Relaxed structures from a DFT study of an O vacancy near the interface of amorphous Al2O3 on amorphous InGaZn4O7

They can include metastable forms and reference structures, such as a clean host or a free molecule. Learned potentials proposed many of the starting structures, and made any amorphous part.

A periodic cell (Al104Ga22In22O309Zn88, charge +2), relaxed in HSE06:
545
Lattice="11 11 0 -11 11 0 0 0 25.5228" pbc="T T T"
Zn 3.56 4.389 0.021
Al -7.385 12.347 0.012
Al 3.631 12.339 0.037
Zn 3.579 15.392 0.051
Zn 0.561 1.348 0.185
O -2.433 7.759 0.17
Zn 0.557 12.327 0.16
O -5.492 14.885 0.15
O 5.531 14.898 0.17
O -2.439 18.76 0.163
Al -0.304 4.594 0.333
Zn 2.257 6.962 0.343
Al -0.307 15.583 0.341
Zn -0.475 7.902 0.404
Zn -5.908 8.639 0.367
Zn 5.099 8.626 0.36
Zn 2.242 17.978 0.377
Zn -0.481 18.915 0.421
Ga -4.346 11.497 0.461
Ga 6.653 11.499 0.497
O -3.99 9.729 0.566
O 7.007 9.729 0.562
In -3.422 5.828 0.659
In -3.424 16.833 0.655
O -7.795 8.845 0.776
O 3.211 8.831 0.76
O 3.015 5.609 1.421
O -4.984 7.211 1.425
O 6.015 7.191 1.426
Zn -2.392 13.312 1.384
Zn 8.629 13.298 1.405
O 2.99 16.607 1.434
O -7.061 12.864 1.673
O 3.975 12.858 1.692
O -0.558 1.57 1.826
O -0.575 12.557 1.803
O -3.219 3.982 2.054
O -0.115 4.49 2.116
O 0.879 7.597 2.095
In -3.247 8.457 2.104
In 7.743 8.455 2.1
O -4.132 12.366 2.064
O 6.878 12.36 2.105
O -3.253 14.991 2.053
O -0.149 15.474 2.133
O 0.867 18.607 2.094
In -5.312 14.193 2.218
In 5.735 14.196 2.254
Zn 4.471 6.509 2.392
Zn 4.463 17.519 2.368
Zn 1.389 5.699 2.57
O -2.338 6.594 2.551
Zn -8.634 8.909 2.612
Zn 2.375 8.892 2.585
Zn 1.353 16.709 2.572
O -2.318 17.604 2.562
Zn -0.301 10.897 2.751
Zn 10.708 10.905 2.787
O -1.48 20.376 2.924
O -1.463 9.358 2.953
O -9.335 10.686 3.042
O 1.677 10.682 3.025
Ga -7.955 11.96 3.031
Ga 3.06 11.964 3.031
Zn 0.328 13.776 3.145
Zn 0.344 2.804 3.155
O 4.881 15.871 3.296
O 4.851 4.864 3.36
Zn -0.506 7.689 3.516
Zn -0.542 18.697 3.522
In -2.063 4.829 3.631
O -7.217 7.894 3.621
O 3.794 7.912 3.616
O -4.029 9.589 3.646
O 6.933 9.571 3.627
In -2.055 15.816 3.613
O 2.184 2.444 3.806
O -6.619 10.961 3.792
O 4.388 11.009 3.846
Zn -4.709 11.567 3.757
Zn 6.297 11.641 3.847
O 2.172 13.438 3.789
O -5.52 13.46 4.256
Zn -5.708 8.897 4.415
Zn 5.265 8.953 4.43
O 5.528 13.54 4.357
O 1.947 16.442 4.443
O 1.98 5.471 4.461
Ga -2.335 10.033 4.598
Ga 8.621 10.002 4.575
In 3.448 14.854 4.602
O -0.782 3.426 4.684
In 3.424 3.851 4.69
O -0.812 14.349 4.695
Zn -5.24 5.703 4.828
O -0.715 11.17 4.763
O 10.247 11.159 4.776
O 0.929 8.4 4.862
Zn -5.23 16.692 4.851
O 0.889 19.351 4.859
O -1.055 6.344 5.021
O -1.062 17.255 5.033
Zn 2.611 7.333 5.08
Zn 1.066 10.355 5.069
Zn 2.579 18.302 5.065
Zn -10.022 10.302 5.195
O -3.42 5.009 5.277
O -3.317 11.483 5.335
O -3.428 15.948 5.261
O 7.644 11.402 5.362
O -4.657 7.361 5.544
O 6.354 7.321 5.6
In 0.38 4.857 5.731
Zn -6.757 11.419 5.675
Zn 4.237 11.47 5.726
In 0.377 15.81 5.729
O -2.088 19.594 5.715
O -2.1 8.67 5.825
Ga -2.877 6.864 5.893
Zn 9.389 12.534 5.928
Zn -1.561 12.612 5.886
Ga -2.865 17.83 5.912
In -4.521 14.072 5.958
O 4.621 15.638 6.078
O -5.907 9.721 6.167
O 5.04 9.716 6.201
O -8.602 11.215 6.191
O 2.378 11.209 6.207
In 6.428 14.215 6.179
O -6.207 15.462 6.152
O 1.841 3.601 6.636
In -0.255 7.982 6.578
In -0.291 18.906 6.595
O 1.767 14.561 6.681
Zn -4.358 10.746 6.845
O 3.206 18.735 6.844
O 3.269 7.684 6.859
Zn 6.593 10.778 6.905
Zn 1.505 1.672 6.985
O -5.602 12.444 6.964
O 5.353 12.445 7.018
Zn 1.477 12.646 7.024
O 8.165 13.455 7.142
O -2.875 13.579 7.125
Zn -5.741 8.105 7.202
Zn 5.343 8.097 7.236
O 0.532 6.181 7.403
Zn -8.309 9.583 7.447
Zn 2.793 9.57 7.433
O 0.557 17.128 7.425
O 0.681 20.48 7.442
O -0.312 1.505 7.556
O 0.788 9.385 7.604
O -0.364 12.476 7.58
O -2.312 6.884 7.722
O -2.169 17.951 7.712
Zn 4.662 5.064 7.972
Zn 4.658 16.109 7.969
Zn 2.278 6.81 8.245
O 6.229 15.04 8.19
Zn 2.305 17.772 8.229
O 6.714 9.588 8.433
Zn -1.317 2.877 8.535
Ga 1.961 3.825 8.507
O 5.622 6.67 8.534
O -5.438 6.764 8.533
O -4.267 9.708 8.454
Zn -6.784 12.123 8.488
Ga 1.932 14.834 8.523
Zn 0.039 10.824 8.619
Zn 4.215 12.191 8.572
Zn -4.005 13.172 8.649
Zn -1.292 13.868 8.596
Zn -0.035 21.851 8.582
Zn -3.717 5.621 8.824
Zn 6.982 13.367 8.801
Zn -0.78 5.743 8.931
O -7.213 10.28 8.909
O 3.828 10.306 8.93
O -8.433 13.11 8.854
O 2.526 13.119 8.889
O -5.104 14.868 8.932
Zn -0.833 16.74 8.914
O 3.07 5.135 9.091
In -2.748 8.501 9.072
In 8.314 8.499 9.113
O 3.085 16.11 9.121
Zn -3.837 16.528 9.143
O 0.374 4.003 9.377
O -2.226 4.481 9.352
O 0.349 14.989 9.425
O -2.269 15.462 9.377
O -1.525 10.085 9.62
O 9.459 10.137 9.688
O 2.443 7.681 9.913
O -5.354 12.356 9.88
O 5.66 12.42 9.928
O 2.292 18.716 9.86
Zn -5.326 10.267 10.125
Zn 5.692 10.26 10.086
O -9.86 10.967 10.146
O -2.456 13.012 10.066
O 8.548 13.054 10.077
O -0.511 7.105 10.281
O 1.145 10.971 10.252
O -0.613 18.105 10.281
O -3.48 7.091 10.396
Zn -5.488 7.291 10.397
Zn 5.439 7.307 10.375
O -3.523 18.122 10.428
Ga -5.648 14.063 10.564
In -8.206 9.588 10.653
In 2.828 9.617 10.685
Ga -2.475 11.314 10.754
Ga 8.562 11.396 10.848
In -8.851 12.666 10.936
In 2.149 12.684 10.961
Ga -2.587 3.686 11.112
Ga 1.123 7.234 11.079
Ga 1.028 18.236 11.06
O -6.289 8.861 11.222
Ga -2.564 14.622 11.177
Zn 3.465 16.11 11.226
Zn 0.374 4.41 11.33
Zn 3.397 5.149 11.258
O 4.756 8.87 11.251
Zn -0.275 9.785 11.257
O -7.289 14.207 11.34
Zn -0.201 21.026 11.324
O -3.829 10.338 11.364
O 7.147 10.445 11.385
Ga 5.392 13.483 11.393
O 6.597 14.897 11.381
Zn 0.382 15.384 11.367
O 3.682 14.184 11.496
O -4.336 14.921 11.525
Zn -2.029 6.944 11.708
Zn -2.083 18.002 11.723
O 3.466 11.318 11.824
O -1.41 4.937 11.854
O 4.917 6.149 11.942
O -6.077 6.164 11.948
O -1.397 15.932 11.887
O 1.202 8.801 12.024
O 1.118 19.789 12.041
O 0.781 2.698 12.124
O 1.688 5.747 12.09
O -7.994 11.135 12.071
O -1.207 11.257 12.076
O 1.663 16.756 12.067
O 9.837 11.466 12.157
O 0.73 13.649 12.2
O -1.594 8.616 12.641
O -1.657 19.689 12.655
Zn -4.544 5.322 12.786
Zn -4.575 16.344 12.844
O -2.508 2.639 12.897
Ga -0.772 12.751 12.936
O -2.43 13.554 12.868
Zn -6.263 7.9 12.97
Zn 4.726 7.879 12.987
Zn -3.235 9.605 13.049
Zn 7.675 9.598 13.024
Ga -0.75 2.018 13.115
O 5.622 12.65 13.135
Al 4.129 11.534 13.411
O -3.011 6.232 13.633
O -3.046 17.324 13.612
Zn -0.021 19.598 13.619
Zn 0.028 8.587 13.679
Zn -1.321 5.306 13.806
Al -7.981 11.062 13.792
Zn -1.297 16.5 13.754
O 3.002 7.563 13.879
O 2.993 18.48 13.893
Al 2.052 6.068 14.038
Al 1.988 17.038 14.017
Zn 1.667 2.82 14.082
O -4.658 8.362 14.081
O 6.317 8.356 14.13
Ga 7.127 13.449 14.104
Zn 4.31 14.243 14.103
O 2.877 4.436 14.212
O 0.253 6.683 14.243
Zn 1.592 13.618 14.185
Zn -6.478 14.124 14.167
O 2.672 15.384 14.222
O 0.198 17.734 14.24
O 0.373 1.264 14.329
O 4.231 10.004 14.34
O 3.195 12.633 14.315
O -7.702 12.671 14.287
O 6.166 15.075 14.341
O -0.411 3.744 14.379
O -4.62 15.048 14.424
O -6.826 9.866 14.459
O 0.066 12.398 14.481
O -3.768 10.665 14.626
O 7.212 10.652 14.624
Ga -2.948 14.134 14.565
O -9.367 9.96 14.698
O 1.233 9.714 14.779
O -1.233 14.912 14.788
Al 2.838 8.964 14.932
Al -3.464 7.332 14.974
Al -3.44 18.375 15.011
Al -8.062 8.735 15.085
Al -5.202 9.825 15.243
Al 5.781 9.791 15.281
Al 0.335 11.049 15.539
Al -10.559 11.089 15.554
O 7.83 12.913 15.75
O -1.914 18.866 15.837
O -2.009 7.832 15.869
O 9.787 10.462 15.869
O -3.06 12.91 15.924
O 1.745 16.974 15.93
O 4.399 5.716 16.026
O 1.868 5.988 15.965
O -1.284 10.422 15.955
Al -2.875 11.191 16.009
Al 8.165 11.209 15.954
O 4.29 16.686 16.019
Al -0.188 3.8 16.102
Al 3.032 4.447 16.138
Al 0.245 6.71 16.056
Al 2.919 15.451 16.145
Al -5.055 15.811 16.111
Al 5.873 15.795 16.056
Al 0.168 17.772 16.084
O 1.549 3.277 16.235
O -4.272 6.406 16.208
O -6.347 14.271 16.182
O 1.399 14.296 16.23
O 4.568 14.252 16.163
Al -0.305 14.896 16.277
O -4.139 17.402 16.277
O -0.856 5.437 16.582
O 3.164 8.441 16.571
O -5.639 11.198 16.569
O 5.335 11.176 16.568
O -7.819 8.292 16.718
O -4.682 8.913 16.693
O 6.381 8.909 16.707
O -0.83 16.546 16.831
O -3.584 4.195 16.947
O 0.409 19.328 16.947
Al -1.237 20.037 16.942
O 0.345 8.204 17.034
Al -1.273 8.962 16.962
O 0.919 11.573 17.023
O -3.525 15.174 16.987
O -10.091 11.601 17.076
Al -6.104 12.803 17.143
Al 4.835 12.796 17.121
O -1.123 2.906 17.223
Al 3.526 6.505 17.412
O -1.111 13.924 17.402
Al 1.662 2.047 17.534
Al -2.415 5.38 17.538
Al 1.591 13.031 17.536
Al 7.982 13.576 17.5
Al 3.522 17.466 17.47
Al -2.994 13.549 17.648
O 7.785 10.996 17.69
Al -2.432 16.394 17.658
Al -4.598 7.458 17.78
Al 6.43 7.486 17.83
Al 1.923 8.671 17.826
O -3.256 10.983 17.759
O 3.1 4.738 17.928
O -7.681 12.558 17.938
O 3.271 12.559 17.934
O 3.019 15.709 17.929
Al -4.918 10.239 17.982
Al 6.106 10.269 17.978
Al 1.908 19.617 17.954
O -4.799 13.385 18.247
O 6.184 13.364 18.187
O -5.973 6.528 18.46
O -3.219 6.602 18.541
O 5.025 6.589 18.451
O 2.418 7.207 18.61
O -3.242 17.613 18.64
O -1.484 20.44 18.647
O -1.488 9.426 18.668
O 2.372 18.118 18.664
O -8.747 10.06 18.837
O 2.215 10.056 18.831
O 1.113 2.976 18.914
O 1.108 13.934 18.965
Al -0.784 3.089 19.085
O -1.82 4.586 19.085
O -5.048 8.81 19.073
O 5.998 8.851 19.085
O 8.804 12.913 19.052
Al 8.963 11.158 19.23
Al 3.329 11.362 19.244
O -2.207 12.877 19.175
Al -0.799 14.071 19.206
O -1.878 15.556 19.202
Al -2.059 11.113 19.261
O -5.89 11.155 19.325
O 5.097 11.164 19.311
Al -7.647 11.371 19.259
Al 2.529 4.209 19.489
Al 2.5 15.163 19.504
Al 5.757 14.101 19.716
Al -5.26 14.11 19.767
O -4.533 4.694 20.061
O 1.145 5.307 20.065
Al -2.815 5.632 20.141
Al -5.802 5.922 20.109
Al 5.19 5.949 20.088
O 0.746 8.413 20.144
Al -0.98 8.506 20.067
O -7.057 14.108 20.114
O 3.959 14.113 20.105
O -4.562 15.704 20.095
O 1.134 16.267 20.109
O 0.741 19.439 20.066
Al -0.994 19.511 20.059
O 10.678 11.269 20.247
Al -2.843 16.643 20.225
Al 2.033 6.969 20.327
O -0.314 11.244 20.272
Al 1.192 10.149 20.421
Al -9.814 10.169 20.414
Al 2.04 17.915 20.373
O -1.674 7.006 20.457
O 7.77 10.82 20.538
O -1.646 18 20.487
O 3.571 5.583 20.628
Al -5.963 8.636 20.575
Al 5.052 8.654 20.57
O -3.247 10.771 20.57
O 3.571 16.572 20.658
O -8.55 11.442 20.786
O 2.457 11.425 20.789
O -0.459 3.037 20.921
Al -4.887 11.342 20.874
Al 6.116 11.354 20.855
O -7.693 8.315 20.98
O 3.325 8.337 20.968
O -0.445 14.01 21.006
O 5.921 13.076 21.142
O -5.143 7.158 21.2
O 5.867 7.171 21.189
O -5.103 13.064 21.174
Al 0.579 4.366 21.412
Al 0.585 15.35 21.471
O 5.304 9.999 21.65
O -1.466 20.2 21.636
Al -0.253 1.442 21.657
O -1.462 9.183 21.65
O -5.721 9.988 21.654
Al -0.236 12.393 21.7
Al 4.276 13.635 21.848
Al -6.762 13.633 21.861
O 2.195 3.763 22.036
O -2.614 5.55 22.017
O 1.844 6.644 22.13
O 2.203 14.75 22.069
O -2.631 16.576 22.065
Al -1.969 7.297 22.185
Al -2.592 10.468 22.235
Al 8.416 10.496 22.215
O 1.831 17.636 22.158
Al -1.956 18.316 22.205
O -10.046 10.074 22.339
O 0.955 10.083 22.357
Al 3.287 5.339 22.503
O -1.763 12.11 22.524
O 9.24 12.138 22.511
Al 3.294 16.326 22.532
Al -8.655 11.323 22.579
Al 2.367 11.32 22.579
Al 2.988 8.069 22.738
Al -8.018 8.064 22.757
O -7.051 12.147 22.782
O 3.975 12.151 22.767
O -6.287 15.086 22.817
O 4.729 15.082 22.823
O 1.062 1.622 22.922
O -0.202 4.808 22.955
O -3.363 7.939 23.002
O 7.639 7.953 23.002
O -4.163 11.314 22.986
O 6.849 11.326 22.979
O 1.083 12.604 22.964
O -0.216 15.828 22.985
Al -5.02 7.218 23.087
Al 5.984 7.225 23.082
O -6.784 6.823 23.169
O 4.222 6.827 23.151
Al -2.036 4.591 23.339
O -0.558 7.488 23.269
O -0.552 18.509 23.283
Al -0.376 9.304 23.362
Al -5.938 10.559 23.379
Al 5.079 10.571 23.377
O -3.44 14.388 23.391
O 7.568 14.385 23.403
Al -2.04 15.591 23.36
Al -0.373 20.322 23.369
O -7.747 9.841 23.481
O 3.266 9.85 23.476
Al -3.104 12.663 23.521
Al 7.908 12.664 23.542
Al 0.828 6.357 23.643
Al 0.822 17.359 23.672
Al 1.635 3.273 23.759
Al 1.668 14.259 23.792
O -2.028 9.937 23.896
O 8.973 9.957 23.883
Al -4.955 15.225 23.991
Al 6.056 15.221 24.006
O 2.281 5.098 24.077
O -5.243 8.865 24.085
O 5.758 8.871 24.08
O 2.286 16.089 24.102
O -4.453 5.883 24.214
O 1.946 7.872 24.206
O -4.461 16.885 24.216
O 1.944 18.865 24.228
Al -3.294 8.884 24.55
Al 7.708 8.9 24.544
O -7.995 13.738 24.745
O 3.036 13.734 24.773
Al -8.876 9.571 25.003
Al 2.129 9.57 24.992
O 0.391 3.171 25.091
O -1.914 4.755 25.12
O 0.307 9.539 25.074
O -5.954 11.406 25.07
O 5.06 11.412 25.074
O 0.408 14.167 25.107
O -1.923 15.73 25.14
O 0.304 20.544 25.075
O -2.979 12.478 25.243
O 8.021 12.473 25.265
O 0.36 6.157 25.414
O 0.343 17.153 25.434
O -8.827 11.321 25.487
O 2.187 11.313 25.511
